Relaxed structures: Cs4NiAs2

One point defect at a time was put into Cs4NiAs2: As-on-Ni antisite; As vacancy; Cs vacancy (4-fold site). The perfect cell has 28 atoms. Its lattice was held, and the atoms relaxed.

Cs4NiAs2 (R-3m), spin-polarized, relaxed in r2SCAN (VASP):
{"group": "R-3m", "cell": {"a": 6.171, "c": 28.275}, "sites": [["As", "6c", 0, 0, 0.0786], ["Cs", "6c", 0, 0, 0.2099], ["Cs", "6c", 0, 0, 0.3685], ["Ni", "3a", 0, 0, 0]]}

Cs4NiAs2 (R-3m), spin-polarized, relaxed in PBEsol (GPAW):
{"group": "R-3m", "cell": {"a": 6.047, "c": 27.908}, "sites": [["As", "6c", 0, 0, 0.0794], ["Cs", "6c", 0, 0, 0.21], ["Cs", "6c", 0, 0, 0.3681], ["Ni", "3a", 0, 0, 0]]}

Cs4NiAs2 (R-3m), spin-polarized, relaxed in WC (SIESTA):
{"group": "R-3m", "cell": {"a": 5.979, "c": 28.013}, "sites": [["As", "6c", 0, 0, 0.0795], ["Cs", "6c", 0, 0, 0.2093], ["Cs", "6c", 0, 0, 0.3662], ["Ni", "3a", 0, 0, 0]]}

A neutral Cs vacancy (4-fold site) in Cs4NiAs2 (R-3m), 28-atom cell, spin-polarized, relaxed in r2SCAN (VASP):
{"group": "R3m", "cell": {"a": 12.342, "c": 28.275}, "sites": [["As", "3a", 0, 0, 0.4149], ["As", "3a", 0, 0, 0.5709], ["As", "9b", 0.0024, 0.5012, 0.5817], ["As", "9b", 0.1738, 0.3477, 0.7591], ["Cs", "3a", 0, 0, 0.135], ["Cs", "3a", 0, 0, 0.2868], ["Cs", "3a", 0, 0, 0.8718], ["Cs", "9b", 0.0028, 0.5014, 0.7103], ["Cs", "9b", 0.0216, 0.5108, 0.2952], ["Cs", "9b", 0.1678, 0.3357, 0.1991], ["Cs", "9b", 0.1735, 0.347, 0.457], ["Ni", "3a", 0, 0, 0.493], ["Ni", "9b", 0.1686, 0.3372, 0.8369]]}

A neutral Cs vacancy (4-fold site) in Cs4NiAs2 (R-3m), 28-atom cell, spin-polarized, relaxed in PBEsol (GPAW):
{"group": "R3m", "cell": {"a": 12.094, "c": 27.908}, "sites": [["As", "3a", 0, 0, 0.4139], ["As", "3a", 0, 0, 0.5713], ["As", "9b", 0.003, 0.5015, 0.5825], ["As", "9b", 0.1738, 0.3475, 0.7583], ["Cs", "3a", 0, 0, 0.1347], ["Cs", "3a", 0, 0, 0.2862], ["Cs", "3a", 0, 0, 0.8722], ["Cs", "9b", 0.0024, 0.5012, 0.7104], ["Cs", "9b", 0.0215, 0.5108, 0.2951], ["Cs", "9b", 0.1675, 0.3349, 0.1986], ["Cs", "9b", 0.1735, 0.347, 0.4578], ["Ni", "3a", 0, 0, 0.4926], ["Ni", "9b", 0.1688, 0.3376, 0.837]]}

A neutral Cs vacancy (4-fold site) in Cs4NiAs2 (R-3m), 28-atom cell, spin-polarized, relaxed in WC (SIESTA):
{"group": "R3m", "cell": {"a": 11.958, "c": 28.013}, "sites": [["As", "3a", 0, 0, 0.4137], ["As", "3a", 0, 0, 0.5714], ["As", "9b", 0.0027, 0.5014, 0.5823], ["As", "9b", 0.1741, 0.3481, 0.7578], ["Cs", "3a", 0, 0, 0.1376], ["Cs", "3a", 0, 0, 0.2874], ["Cs", "3a", 0, 0, 0.873], ["Cs", "9b", 0.0038, 0.5019, 0.7091], ["Cs", "9b", 0.0256, 0.5128, 0.296], ["Cs", "9b", 0.1677, 0.3353, 0.1966], ["Cs", "9b", 0.1735, 0.3471, 0.4598], ["Ni", "3a", 0, 0, 0.4926], ["Ni", "9b", 0.1687, 0.3375, 0.8365]]}
